Relaxed structures from a DFT study of these cases:
- solid Rh(hfac)3; molecular crystal, 4 formula units per primitive cell, hypothetical packing copied from the Cr analogue
- gaseous Rh(hfac)3; 4 formula units per primitive cell, hypothetical packing copied from the Cr analogue

They can include metastable forms, forms that only their symmetry keeps from distorting, and reference structures, such as a clean host or a free molecule. Many lattices were held, and may come from another functional.

The crystal (RhC15H3O6F18), relaxed in rev-vdW-DF2 with the lattice free:
{"group": "P2_1/c", "cell": {"a": 8.732, "b": 13.015, "c": 20.592, "beta": 112.57}, "sites": [["C", "4e", 0.033, 0.2079, 0.248], ["C", "4e", 0.0469, 0.6324, 0.3016], ["C", "4e", 0.1881, 0.7482, 0.1038], ["C", "4e", 0.2043, 0.2113, 0.2851], ["C", "4e", 0.2159, 0.6374, 0.624], ["C", "4e", 0.2344, 0.6427, 0.3445], ["C", "4e", 0.2435, 0.0647, 0.6481], ["C", "4e", 0.246, 0.5687, 0.5782], ["C", "4e", 0.2737, 0.5738, 0.9271], ["C", "4e", 0.2768, 0.0362, 0.0919], ["C", "4e", 0.28, 0.2038, 0.8398], ["C", "4e", 0.2897, 0.1039, 0.0329], ["C", "4e", 0.333, 0.5548, 0.8669], ["C", "4e", 0.4299, 0.0425, 0.6698], ["C", "4e", 0.4984, 0.0613, 0.6196], ["F", "4e", 0.0529, 0.711, 0.1133], ["F", "4e", 0.1333, 0.1328, 0.9891], ["F", "4e", 0.141, 0.6376, 0.9064], ["F", "4e", 0.1566, 0.0392, 0.5797], ["F", "4e", 0.1649, 0.1379, 0.8442], ["F", "4e", 0.1672, 0.731, 0.036], ["F", "4e", 0.1779, 0.0135, 0.6883], ["F", "4e", 0.2218, 0.1676, 0.6552], ["F", "4e", 0.2261, 0.0174, 0.4464], ["F", "4e", 0.2627, 0.6553, 0.414], ["F", "4e", 0.3009, 0.7248, 0.3238], ["F", "4e", 0.3179, 0.5579, 0.3387], ["F", "4e", 0.3217, 0.6922, 0.1456], ["F", "4e", 0.3591, 0.0529, 0.9937], ["F", "4e", 0.3606, 0.2464, 0.9045], ["F", "4e", 0.378, 0.1904, 0.0581], ["F", "4e", 0.3932, 0.149, 0.8235], ["F", "4e", 0.3938, 0.6147, 0.9849], ["H", "4e", 0.0418, 0.7315, 0.7425], ["H", "4e", 0.2443, 0.5983, 0.5284], ["H", "4e", 0.4148, 0.0843, 0.5672], ["O", "4e", 0.0135, 0.0521, 0.1812], ["O", "4e", 0.2095, 0.6197, 0.684], ["O", "4e", 0.2117, 0.5324, 0.8095], ["O", "4e", 0.289, 0.0877, 0.1465], ["O", "4e", 0.3165, 0.1515, 0.281], ["O", "4e", 0.4987, 0.5116, 0.7669], ["Rh", "4e", 0.2561, 0.0206, 0.2274]]}

A free molecule (15 C, 18 F, 3 H, 6 O and 1 Rh atoms), relaxed in rev-vdW-DF2:
43
pbc="F F F"
H 2.537 0.84 -3.448
H -2.832 -3.265 -0.062
H 0.229 2.427 3.565
F 2.048 -2.717 -3.234
F 3.578 -1.218 -3.725
F 3.66 -2.279 -1.805
F -0.011 3.549 -3.032
F 1.948 3.048 -3.883
F 1.818 3.928 -1.873
F -2.254 -4.355 1.912
F -1.588 -2.798 3.31
F -0.111 -4.065 2.288
F -2.441 -2.276 -3.355
F -4.091 -2.682 -1.961
F -3.723 -0.633 -2.656
F 3.371 0.526 3.18
F 3.482 2.38 2.005
F 2.514 2.384 3.976
F -2.016 2.968 3.852
F -3.137 1.202 3.181
F -3.027 2.987 1.904
O 1.295 -1.129 -1.053
O 0.296 1.658 -1.11
O -0.27 -1.539 1.212
O -1.418 -0.51 -1.314
O 1.548 0.557 1.132
O -1.38 0.989 1.016
C 1.905 0.631 -2.59
C -2.11 -2.453 -0.059
C 0.177 1.827 2.661
C 1.933 -0.659 -2.055
C 1.118 1.671 -2.088
C -1.208 -2.383 1.006
C -2.139 -1.547 -1.122
C 1.369 1.308 2.15
C -1.079 1.627 2.082
C 2.823 -1.727 -2.716
C 1.218 3.064 -2.737
C -1.294 -3.421 2.138
C -3.123 -1.785 -2.282
C 2.698 1.653 2.846
C -2.326 2.212 2.767
Rh 0.014 0.005 -0.022

A free molecule (15 C, 18 F, 3 H, 6 O and 1 Rh atoms), relaxed in rev-vdW-DF2:
43
pbc="F F F"
H 2.864 -3.24 -0.295
H -2.048 0.747 3.746
H -0.816 2.493 -3.451
F 4.264 -2.739 1.49
F 4.275 -0.564 1.788
F 3.007 -1.84 3.051
F -0.145 -4.107 -2.214
F 2.031 -4.382 -2.139
F 1.162 -2.876 -3.481
F 0.361 3.449 3.125
F -1.58 3.002 4.049
F -1.5 3.909 2.05
F -1.481 -2.822 3.403
F -2.922 -1.36 4.185
F -3.314 -2.372 2.276
F 2.557 3.227 -2.198
F 2.669 1.479 -3.525
F 1.337 3.153 -4.021
F -3.13 2.325 -3.563
F -3.856 2.15 -1.498
F -3.734 0.367 -2.777
O 1.617 -0.461 1.077
O 0.154 -1.542 -1.259
O -0.187 1.642 1.121
O -1.08 -1.18 1.195
O 1.195 1.05 -1.207
O -1.699 0.491 -0.927
C 2.147 -2.428 -0.221
C -1.535 0.56 2.808
C -0.612 1.868 -2.586
C 2.318 -1.495 0.804
C 1.111 -2.383 -1.158
C -0.863 1.626 2.205
C -1.589 -0.732 2.279
C 0.719 1.716 -2.189
C -1.696 1.268 -1.941
C 3.486 -1.666 1.791
C 1.043 -3.457 -2.258
C -0.898 3.012 2.874
C -2.342 -1.831 3.05
C 1.83 2.409 -2.998
C -3.121 1.533 -2.46
Rh 0 0 0
